Relaxed structures from a DFT study of an O vacancy holding one H in amorphous InGaZnO4

They can include metastable forms and reference structures, such as a clean host or a free molecule. Learned potentials proposed many of the starting structures, and made any amorphous part.

A periodic cell (Ga24HIn24O95Zn24, charge +1), relaxed in r2SCAN:
168
Lattice="12.9591 0 0 0 12.9591 0 0 0 12.9591" pbc="T T T"
Ga 9.135 12.297 0.014
Zn 1.16 10.148 0.128
O 7.588 0.439 0.225
O 10.451 0.604 0.201
O 3.257 5.628 0.197
In 5.28 6.093 0.274
Zn 11.267 9.777 0.536
In 10.198 2.617 0.606
Zn 8.73 8.297 0.838
In 11.979 6.901 0.95
O 0.418 0.891 1.143
O 2.753 9.66 1.109
Zn 11.815 12.668 1.132
O 7.656 6.763 1.206
O 9.607 4.475 1.274
O 12.65 10.925 1.289
O 6.623 2.569 1.527
In 2.492 4.234 1.591
O 10.458 8.315 1.562
In 4.335 10.999 1.616
O 3.493 12.889 1.638
O 6.082 9.575 1.744
O 8.961 11.417 1.761
Ga 7.086 0.849 1.96
O 3.972 2.894 2.051
Zn 1.643 12.616 2.085
O 5.511 5.373 2.199
O 0.796 6.994 2.163
O 0.6 3.938 2.438
Ga 7.354 10.814 2.374
O 6.172 12.273 2.481
O 10.92 2.481 2.626
In 2.233 8.375 2.617
Ga 5.59 3.578 2.665
Ga 3.666 1.301 2.862
O 11.45 5.993 2.945
Ga 7.64 6.312 2.999
In 12.861 1.995 3.071
O 4.091 7.73 3.124
O 8.479 0.98 3.161
Ga 0.336 5.577 3.245
Ga 12.578 10.91 3.234
O 11.723 12.564 3.168
In 10.146 4.308 3.313
O 1.443 11.14 3.302
Zn 9.835 12.492 3.272
O 1.901 1.235 3.481
O 2.832 5.246 3.477
Zn 10.583 7.868 3.629
O 8.105 4.633 3.663
Ga 4.575 6.033 3.812
O 4.21 10.693 3.834
In 5.534 9.011 3.917
O 11.85 9.392 3.922
O 7.408 10.028 4.005
O 5.056 1.3 4.097
O 6.313 6.957 4.141
O 8.784 7.356 4.134
Zn 5.169 12.319 4.441
O 5.347 4.125 4.457
O 1.886 8.828 4.658
Ga 2.437 10.804 4.9
In 8.063 1.058 5.128
O 0.521 5.54 5.067
O 12.915 1.737 5.163
O 9.44 12.104 5.227
Zn 7.148 4.504 5.309
Ga 1.743 1.139 5.422
O 10.839 4.083 5.374
O 3.026 12.591 5.393
In 2.417 4.679 5.46
O 11.26 7.268 5.611
Ga 7.541 7.684 5.583
Zn 8.136 10.689 5.61
O 4.018 6.235 5.719
In 12.876 8.879 5.683
O 2.786 2.663 5.808
O 6.721 12.46 5.754
In 4.886 2.527 5.92
Ga 11.821 5.525 5.904
O 0.597 10.921 5.856
O 6.032 8.787 6.05
O 7.073 2.658 6.069
Zn 11.431 2.346 6.204
In 3.067 8.056 6.272
O 8.772 8.95 6.543
O 9.575 1.502 6.641
O 7.118 6.04 6.577
O 3.345 10.138 6.592
Ga 9.906 12.596 6.952
Ga 10.36 8.047 7.074
O 1.181 7.91 7.199
O 1.368 0.41 7.252
Ga 0.146 11.917 7.283
Ga 5.34 6.032 7.37
O 4.721 1.032 7.467
O 4.856 4.196 7.538
O 2.043 4.845 7.522
O 11.733 9.177 7.512
In 3.346 12.173 7.456
Ga 6.299 12.821 7.522
O 12.173 5.506 7.71
O 11.521 12.683 7.748
Zn 8.06 2.433 7.772
O 4.262 7.484 8.005
In 5.287 9.454 7.966
O 8.647 11.705 7.985
O 12.382 2.47 8.124
O 9.68 6.813 8.234
O 5.27 11.494 8.151
Zn 8.108 5.749 8.398
Zn 8.506 9.763 8.424
In 1.011 6.279 8.533
Zn 1.337 1.818 8.595
Ga 3.365 4.213 8.613
Zn 0.456 9.157 8.632
O 7.109 0.989 8.697
Ga 12.067 4.093 8.847
O 0.537 11.038 8.896
O 8.174 3.864 9.029
O 6.233 6.042 9.133
O 6.916 9.048 9.19
Zn 11.579 0.995 9.272
O 2.892 2.622 9.363
O 2.849 12.599 9.449
In 4.728 1.49 9.604
Zn 8.468 12.93 9.64
O 9.811 1.411 9.787
O 3.988 9.579 9.753
O 1.526 7.82 9.909
O 9.725 9.244 9.893
O 3.287 5.519 9.995
O 10.743 4.356 10.097
O 0.404 4.703 10.074
H 12.007 7.397 10.052
In 3.745 7.6 10.123
Zn 6.328 4.499 10.237
In 10.194 7.203 10.248
Ga 1.212 12.129 10.201
Ga 9.335 3.122 10.282
O 0.295 0.809 10.4
Zn 6.887 7.568 10.393
O 5.738 2.813 10.792
O 8.388 6.446 10.856
In 3.885 11.281 10.879
O 5.085 12.954 10.892
O 8.167 11.826 11.189
Zn 0.265 7.606 11.328
Ga 8.967 10.131 11.259
Ga 11.93 4.819 11.599
In 2.095 4.867 11.563
O 5.269 7.615 11.735
O 1.846 11.306 11.692
O 8.73 3.181 12.003
Zn 6.403 12.389 12.053
O 10.72 6.168 12.246
In 0.528 1.848 12.275
O 11.867 3.134 12.336
O 6.566 4.835 12.258
O 7.881 9.09 12.317
O 0.349 5.878 12.381
O 10.252 10.877 12.357
Zn 6.702 2.816 12.493
O 5.13 10.92 12.571
O 2.023 3.153 12.658
In 8.595 5.38 12.685
Zn 5.973 9.194 12.718
O 12.774 8.67 12.786

A periodic cell (Ga24HIn24O95Zn24, charge +1), relaxed in HSE06:
168
Lattice="12.9591 0 0 0 12.9591 0 0 0 12.9591" pbc="T T T"
Ga 9.114 12.307 0.024
Zn 1.169 10.138 0.125
O 7.56 0.445 0.225
O 10.429 0.606 0.226
O 3.251 5.611 0.184
In 5.263 6.062 0.243
Zn 11.288 9.783 0.516
In 10.221 2.618 0.595
Zn 8.741 8.293 0.836
In 11.994 6.914 0.942
O 0.411 0.902 1.148
O 2.737 9.66 1.145
Zn 11.81 12.678 1.148
O 7.693 6.751 1.219
O 9.593 4.443 1.271
O 12.662 10.928 1.284
O 6.612 2.574 1.539
O 10.479 8.318 1.545
In 2.505 4.237 1.585
In 4.314 10.997 1.623
O 3.48 12.88 1.653
O 6.049 9.596 1.754
O 8.918 11.428 1.762
Ga 7.089 0.86 1.966
O 3.963 2.889 2.041
Zn 1.632 12.627 2.11
O 5.481 5.382 2.175
O 0.798 7.004 2.167
O 0.624 3.947 2.426
Ga 7.317 10.832 2.378
O 6.157 12.298 2.485
O 10.954 2.499 2.608
Ga 5.569 3.593 2.649
In 2.233 8.37 2.64
Ga 3.663 1.301 2.861
O 11.458 5.985 2.92
Ga 7.668 6.339 3.011
In 12.883 2.027 3.071
O 8.467 0.986 3.18
Ga 0.341 5.578 3.233
O 4.08 7.745 3.162
Ga 12.569 10.901 3.225
O 11.694 12.532 3.162
In 10.162 4.303 3.296
O 1.422 11.155 3.328
Zn 9.81 12.477 3.28
O 1.904 1.25 3.483
O 2.845 5.24 3.476
Zn 10.593 7.869 3.621
O 8.148 4.675 3.679
Ga 4.578 6.042 3.807
O 4.203 10.7 3.841
In 5.522 9.022 3.931
O 11.855 9.39 3.933
O 7.372 10.053 4.01
O 5.027 1.304 4.111
O 6.315 6.963 4.126
O 8.779 7.406 4.135
O 5.353 4.125 4.442
Zn 5.182 12.322 4.436
O 1.876 8.829 4.665
Ga 2.427 10.806 4.91
O 0.529 5.519 5.05
In 8.059 1.055 5.139
O 12.923 1.735 5.149
O 9.435 12.094 5.237
Zn 7.147 4.497 5.29
Ga 1.75 1.149 5.424
O 10.858 4.078 5.353
O 3.006 12.592 5.41
In 2.43 4.694 5.459
O 11.268 7.252 5.608
Ga 7.532 7.687 5.582
Zn 8.165 10.662 5.602
O 4.012 6.251 5.717
In 12.874 8.888 5.688
O 2.79 2.681 5.803
O 6.719 12.489 5.76
In 4.883 2.529 5.917
Ga 11.836 5.513 5.891
O 0.6 10.909 5.887
O 7.066 2.656 6.065
O 6.03 8.782 6.051
Zn 11.437 2.341 6.195
In 3.063 8.063 6.276
O 9.572 1.493 6.628
O 7.114 6.043 6.564
O 8.776 8.932 6.552
O 3.333 10.133 6.588
Ga 9.907 12.593 6.953
Ga 10.362 8.022 7.064
O 1.182 7.912 7.193
O 1.367 0.417 7.256
Ga 0.15 11.928 7.291
Ga 5.344 6.035 7.367
O 4.715 1.045 7.483
O 4.847 4.21 7.53
O 2.056 4.875 7.52
O 11.728 9.151 7.505
In 3.345 12.168 7.451
Ga 6.276 12.835 7.517
O 12.178 5.495 7.697
O 11.527 12.702 7.729
Zn 8.053 2.421 7.771
O 4.272 7.486 8.005
In 5.302 9.448 7.973
O 8.689 11.686 8.001
O 12.389 2.477 8.137
O 5.262 11.482 8.105
O 9.681 6.814 8.25
Zn 8.114 5.737 8.368
Zn 8.526 9.751 8.438
In 0.997 6.288 8.514
Zn 1.341 1.82 8.596
Ga 3.364 4.229 8.612
Zn 0.444 9.163 8.624
O 7.124 0.968 8.683
Ga 12.079 4.1 8.852
O 0.506 11.044 8.908
O 8.194 3.858 9.023
O 6.253 6.029 9.125
O 6.924 9.036 9.184
Zn 11.588 0.993 9.272
O 2.901 2.631 9.352
O 2.837 12.568 9.436
In 4.713 1.495 9.616
Zn 8.481 12.916 9.634
O 9.819 1.407 9.79
O 4.015 9.567 9.763
O 1.524 7.808 9.897
O 9.719 9.238 9.932
O 3.298 5.518 10.009
H 11.994 7.362 10.036
O 10.759 4.343 10.102
O 0.412 4.723 10.065
In 3.737 7.597 10.11
Zn 6.362 4.483 10.234
Ga 1.207 12.121 10.204
Ga 9.35 3.115 10.279
In 10.183 7.207 10.258
O 0.3 0.8 10.428
Zn 6.883 7.554 10.391
O 5.747 2.8 10.786
O 8.397 6.462 10.898
In 3.876 11.268 10.873
O 5.078 12.931 10.854
O 8.162 11.83 11.201
Zn 0.264 7.585 11.317
Ga 8.956 10.138 11.284
Ga 11.931 4.821 11.602
In 2.088 4.865 11.556
O 5.254 7.603 11.739
O 1.854 11.285 11.678
O 8.744 3.182 11.995
Zn 6.384 12.384 12.046
In 0.536 1.85 12.286
O 11.883 3.132 12.332
O 6.578 4.828 12.258
O 10.733 6.162 12.257
O 7.868 9.113 12.344
O 0.354 5.872 12.377
O 10.234 10.886 12.378
Zn 6.723 2.804 12.492
O 2.022 3.155 12.641
O 5.102 10.922 12.574
In 8.6 5.372 12.699
Zn 5.957 9.197 12.724
O 12.782 8.665 12.767
